Relaxed structures from a DFT study of the reaction Al(C2H5)3* → Al(C2H5)2* + C2H5* on Al-terminated θ-CuAl2(001) precovered with 4.1 C2H5 per nm²

They can include metastable forms and reference structures, such as a clean host or a free molecule. Learned potentials proposed many of the starting structures, and made any amorphous part.

A slab (Al64C12Cu24H30), relaxed in rev-vdW-DF2 with the first 48 atoms held:
130
Lattice="12.0884 0 0 0 12.0884 0 0 0 25" pbc="T T F"
Al 3.979 0.957 6
Al 10.023 0.957 6
Al 0.957 2.065 6
Al 7.001 2.065 6
Al 5.088 3.979 6
Al 11.132 3.979 6
Al 2.065 5.088 6
Al 8.11 5.088 6
Al 3.979 7.001 6
Al 10.023 7.001 6
Al 0.957 8.11 6
Al 7.001 8.11 6
Al 5.088 10.023 6
Al 11.132 10.023 6
Al 2.065 11.132 6
Al 8.11 11.132 6
Cu 0 0 7.218
Cu 6.044 0 7.218
Cu 3.022 3.022 7.218
Cu 9.066 3.022 7.218
Cu 0 6.044 7.218
Cu 6.044 6.044 7.218
Cu 3.022 9.066 7.218
Cu 9.066 9.066 7.218
Al 2.065 0.957 8.435
Al 8.11 0.957 8.435
Al 5.088 2.065 8.435
Al 11.132 2.065 8.435
Al 0.957 3.979 8.435
Al 7.001 3.979 8.435
Al 3.979 5.088 8.435
Al 10.023 5.088 8.435
Al 2.065 7.001 8.435
Al 8.11 7.001 8.435
Al 5.088 8.11 8.435
Al 11.132 8.11 8.435
Al 0.957 10.023 8.435
Al 7.001 10.023 8.435
Al 3.979 11.132 8.435
Al 10.023 11.132 8.435
Cu 0 0 9.653
Cu 6.044 0 9.653
Cu 3.022 3.022 9.653
Cu 9.066 3.022 9.653
Cu 0 6.044 9.653
Cu 6.044 6.044 9.653
Cu 3.022 9.066 9.653
Cu 9.066 9.066 9.653
Al 10.014 0.949 10.796
Al 3.943 0.951 10.776
Al 6.946 2.119 10.781
Al 11.185 3.968 10.823
Al 2.044 5.062 10.837
Al 8.128 5.147 10.774
Al 3.987 6.992 10.827
Al 10.045 7.053 10.839
Al 0.932 8.11 10.799
Al 5.106 9.966 10.774
Al 11.126 10 10.785
Al 2.064 11.138 10.784
Al 8.103 11.115 10.838
Al 1.002 2.049 10.861
Al 5.008 4.046 10.926
Al 7.025 8.048 10.871
Cu 0.031 0.009 12.116
Cu 9.088 3.046 12.11
Cu 12.067 6.072 12.129
Cu 3.027 9.043 12.115
Cu 6.037 12.056 12.114
Cu 2.97 3.053 12.2
Cu 5.994 6.073 12.225
Cu 9.041 9.038 12.174
Al 11.26 2.182 12.992
Al 9.814 5.3 12.975
Al 2.219 6.805 12.971
Al 6.741 9.824 13.008
Al 0.817 9.891 12.978
Al 3.786 11.293 12.978
Al 8.144 0.94 13.089
Al 5.106 2.045 13.066
Al 6.997 3.934 13.07
Al 10.008 11.158 13.083
Al 1.024 4.186 13.541
Al 10.954 7.966 13.513
Al 1.877 1.153 13.551
Al 4.18 4.857 13.632
Al 7.856 7.21 13.594
Al 4.777 7.932 13.622
H 10.579 4.01 15.431
C 0.63 4.521 15.504
C 11.157 8.133 15.518
H 2.465 9.157 15.524
C 1.824 1.06 15.569
H 3.496 3.498 15.628
C 4.109 4.416 15.604
H 0.498 5.613 15.597
C 7.804 7.176 15.61
C 4.365 8.059 15.603
H 11.518 10.295 15.635
H 2.285 7.402 15.723
H 0.122 7.871 15.716
H 0.952 0.43 15.826
H 7.954 4.993 15.82
H 6.762 7.289 15.937
H 9.819 9.837 15.89
H 3.312 11.564 15.894
H 3.981 1.113 15.984
H 1.608 2.062 15.969
H 11.606 2.707 16.043
H 6.046 3.482 16.038
C 11.477 3.802 16.039
H 3.474 5.207 16.042
H 9.488 5.831 16.014
H 10.551 7.38 16.038
H 8.332 8.074 15.973
C 2.908 8.27 16.008
H 4.985 8.901 15.962
H 1.506 4.264 16.118
H 4.756 7.158 16.102
C 10.861 9.525 16.08
C 3.091 0.505 16.226
C 8.412 5.912 16.222
C 5.352 4.226 16.466
H 5.91 5.164 16.581
H 11.238 4.107 17.073
H 2.792 8.398 17.099
H 11.015 9.571 17.172
H 3.007 0.48 17.326
H 8.289 5.878 17.319
H 5.091 3.877 17.48
